Relaxed point defects in Sc2Se3 (Fddd)

Each is one defect in a periodic cell, named by the atoms that it adds and removes. Nearby atoms may have rearranged, and its site needn't be the most stable one. Unless it was free, the lattice is the bulk crystal's, which may come from another functional.

One interstitial P atom (PSc24Se36, charge -1), loosely relaxed in r2SCAN:
61
Lattice="0 -10.8794 0 0 -5.4397 11.5431 -11.5876 -5.4397 0" pbc="T T T"
Se -3.923 -12.725 0.087
Sc -10.603 -14.937 1.023
Se -10.589 -12.243 1.043
Sc -6.785 -9.47 1.022
Se -6.698 -6.787 1.032
Se -2.928 -6.734 1.035
Sc -2.892 -4.013 1.017
Se -6.909 -12.136 1.096
Se -10.602 -6.744 1.055
P -2.532 -11.528 1.35
Sc -4.65 -12.176 2.766
Se -8.692 -14.915 2.934
Se -8.666 -9.468 2.942
Se -4.877 -9.443 2.922
Sc -4.807 -6.754 2.948
Sc -0.948 -6.767 2.894
Sc -8.665 -6.749 2.897
Se -0.977 -4.052 2.92
Se -4.767 -4.03 2.947
Sc -8.705 -12.185 2.989
Se -0.853 -9.466 2.992
Sc -0.851 -12.256 3.06
Se -6.66 -12.168 4.746
Se -10.638 -12.223 4.84
Sc -6.741 -9.498 4.828
Se -6.778 -6.799 4.82
Se -2.828 -6.745 4.798
Sc -2.874 -4.055 4.839
Se -10.504 -17.609 4.866
Sc -10.559 -14.91 4.873
Se -2.897 -12.263 4.858
Sc -4.838 -12.246 6.734
Sc -8.65 -17.659 6.818
Se -8.714 -14.955 6.842
Se -4.78 -14.932 6.798
Se -8.67 -9.472 6.784
Se -4.865 -9.548 6.789
Se -0.895 -9.471 6.817
Sc -0.928 -6.774 6.78
Se -0.977 -4.082 6.808
Sc -2.893 -9.539 8.628
Se -2.853 -6.785 8.578
Se -6.772 -17.691 8.723
Se -10.573 -17.643 8.708
Sc -6.738 -14.961 8.672
Sc -2.875 -14.96 8.702
Se -6.736 -12.281 8.66
Se -2.92 -12.25 8.671
Sc -6.794 -9.569 8.673
Sc -10.624 -9.517 8.676
Sc -10.617 -14.908 8.757
Se -10.7 -12.207 8.769
Se -4.867 -9.734 10.456
Sc -8.69 -17.66 10.623
Se -8.644 -14.96 10.582
Se -4.869 -14.967 10.576
Se -0.914 -14.914 10.563
Sc -4.802 -12.313 10.597
Se -8.729 -9.475 10.58
Se -1.033 -9.45 10.589
Sc -1.126 -6.743 10.749

One interstitial P atom (PSc24Se36, charge +1), loosely relaxed in r2SCAN:
61
Lattice="0 -10.8794 0 0 -5.4397 11.5431 -11.5876 -5.4397 0" pbc="T T T"
Sc -10.566 -15.115 0.896
Se -2.89 -12.253 1.018
Se -6.838 -12.196 1.035
Sc -6.837 -9.56 0.987
Se -10.72 -6.897 1.019
Se -2.96 -6.763 1.029
Sc -2.913 -4.073 0.998
Se -10.521 -12.408 1.053
Se -6.754 -6.717 1.076
P -7.885 -4.617 1.317
Se -4.911 -9.463 2.85
Sc -1.004 -12.264 2.926
Sc -4.822 -12.207 2.884
Se -0.839 -9.55 2.861
Se -8.7 -9.51 2.905
Sc -8.821 -6.786 2.912
Sc -0.96 -6.826 2.851
Se -4.801 -4.058 2.908
Se -1.016 -4.101 2.908
Sc -8.694 -12.157 2.992
Sc -4.798 -6.771 3.004
Se -8.342 -14.915 3.502
Se -10.651 -17.661 4.825
Se -10.69 -12.293 4.798
Se -2.949 -12.255 4.789
Se -6.699 -12.137 4.809
Sc -6.774 -9.469 4.815
Se -6.823 -6.818 4.802
Se -2.858 -6.778 4.786
Sc -2.923 -4.071 4.821
Sc -10.721 -14.985 4.911
Se -8.672 -9.466 6.745
Sc -8.708 -17.661 6.766
Se -8.788 -14.968 6.84
Se -4.81 -14.913 6.802
Sc -4.834 -12.214 6.753
Se -4.845 -9.52 6.753
Se -0.975 -9.486 6.807
Sc -0.999 -6.791 6.765
Se -1.063 -4.099 6.771
Sc -10.708 -9.508 8.553
Sc -6.74 -9.482 8.62
Se -10.626 -17.662 8.675
Se -6.804 -17.642 8.671
Sc -2.934 -14.952 8.719
Sc -10.669 -14.95 8.738
Sc -6.789 -14.92 8.652
Se -10.694 -12.231 8.665
Se -6.728 -12.204 8.675
Se -2.925 -12.223 8.675
Sc -2.934 -9.488 8.658
Se -2.904 -6.78 8.68
Se -8.783 -9.461 10.34
Sc -4.788 -12.188 10.539
Sc -8.725 -17.653 10.553
Se -8.688 -14.966 10.578
Se -0.927 -14.994 10.56
Se -4.922 -14.864 10.594
Se -4.825 -9.523 10.56
Se -1.047 -9.493 10.566
Sc -1.006 -6.802 10.581

One interstitial P atom (PSc24Se36, charge +3), loosely relaxed in r2SCAN:
61
Lattice="0 -10.8794 0 0 -5.4397 11.5431 -11.5876 -5.4397 0" pbc="T T T"
Sc -2.897 -4.097 0.912
Sc -10.559 -14.947 0.962
Se -10.585 -12.256 0.997
Se -6.8 -12.215 1.001
Se -2.863 -12.125 0.996
Sc -6.823 -9.52 0.964
P -2.869 -9.543 0.96
Se -2.926 -6.888 0.994
Se -10.67 -6.759 1.01
Se -6.717 -6.828 1.009
Se -4.764 -9.541 2.781
Se -1.052 -9.492 2.77
Sc -8.691 -6.796 2.849
Se -4.771 -4.095 2.824
Se -1.023 -4.055 2.828
Se -8.754 -14.958 2.911
Sc -4.894 -12.3 2.901
Sc -8.695 -12.236 2.899
Se -8.632 -9.516 2.911
Sc -0.909 -6.727 2.896
Sc -0.927 -12.266 2.962
Sc -4.866 -6.773 2.953
Se -10.588 -17.625 4.783
Se -10.66 -12.275 4.782
Se -2.951 -12.274 4.758
Se -6.735 -12.197 4.783
Se -6.791 -6.842 4.779
Se -2.844 -6.758 4.755
Sc -2.901 -4.075 4.79
Sc -10.574 -14.95 4.885
Sc -6.79 -9.521 4.866
Sc -4.82 -12.236 6.748
Sc -0.977 -6.798 6.748
Sc -8.684 -17.678 6.753
Se -8.723 -14.976 6.778
Se -4.813 -14.937 6.755
Se -8.648 -9.492 6.778
Se -4.871 -9.54 6.763
Se -0.915 -9.495 6.762
Se -0.988 -4.097 6.76
Sc -6.791 -14.982 8.582
Sc -2.904 -14.96 8.589
Sc -10.582 -9.497 8.565
Sc -2.899 -9.518 8.605
Se -10.598 -17.684 8.661
Se -6.779 -17.677 8.666
Sc -10.632 -14.966 8.698
Se -6.733 -12.267 8.665
Se -10.647 -12.21 8.663
Se -2.936 -12.24 8.659
Sc -6.745 -9.516 8.695
Se -2.861 -6.796 8.66
Se -8.632 -14.977 10.523
Sc -4.868 -12.211 10.536
Se -8.754 -9.5 10.52
Sc -0.924 -6.828 10.531
Sc -8.689 -17.678 10.576
Se -4.751 -14.942 10.636
Se -4.778 -9.535 10.559
Se -1.013 -9.498 10.556
Se -1.063 -14.977 10.65

One interstitial P atom (PSc24Se36, atomic moments summing to 0.6 μB), loosely relaxed in r2SCAN:
61
Lattice="0 -10.8794 0 0 -5.4397 11.5431 -11.5876 -5.4397 0" pbc="T T T"
Sc -10.54 -15.06 0.967
Se -10.544 -12.345 1.044
Se -2.888 -12.258 1.023
Se -6.826 -12.21 1.033
Sc -6.78 -9.545 0.989
Se -10.724 -6.862 1.014
Se -6.663 -6.89 0.994
Se -2.932 -6.769 1.009
Sc -2.924 -4.076 0.996
P -7.986 -4.51 1.403
Sc -8.737 -6.695 2.834
Sc -0.987 -12.261 2.929
Sc -4.842 -12.215 2.88
Se -8.672 -9.473 2.894
Se -4.865 -9.507 2.889
Se -0.882 -9.542 2.882
Sc -4.812 -6.81 2.943
Sc -0.969 -6.821 2.865
Se -4.812 -4.077 2.9
Se -1.024 -4.098 2.902
Sc -8.707 -12.128 2.977
Se -8.479 -14.798 3.547
Se -10.609 -17.642 4.783
Se -10.718 -12.258 4.812
Se -2.951 -12.272 4.787
Se -6.703 -12.124 4.814
Sc -6.77 -9.46 4.807
Se -6.805 -6.795 4.778
Se -2.87 -6.783 4.783
Sc -2.931 -4.082 4.81
Sc -10.764 -14.965 4.927
Se -8.671 -9.466 6.738
Sc -8.71 -17.663 6.752
Se -4.808 -14.916 6.789
Sc -4.829 -12.22 6.755
Se -4.85 -9.524 6.767
Se -0.985 -9.491 6.837
Sc -1.012 -6.789 6.77
Se -1.052 -4.103 6.761
Se -8.797 -14.972 6.853
Sc -6.778 -14.939 8.643
Sc -10.707 -9.513 8.574
Sc -6.755 -9.501 8.629
Se -10.618 -17.672 8.673
Se -6.803 -17.66 8.661
Sc -2.918 -14.949 8.715
Se -10.692 -12.237 8.67
Se -6.732 -12.224 8.664
Se -2.921 -12.229 8.669
Sc -2.949 -9.5 8.678
Se -2.907 -6.786 8.682
Sc -10.664 -14.953 8.754
Se -8.779 -9.491 10.36
Se -4.887 -14.938 10.548
Sc -8.709 -17.669 10.563
Se -8.669 -14.989 10.576
Se -0.928 -14.982 10.556
Sc -4.808 -12.245 10.563
Se -4.832 -9.552 10.563
Se -1.046 -9.487 10.573
Sc -1.005 -6.785 10.591
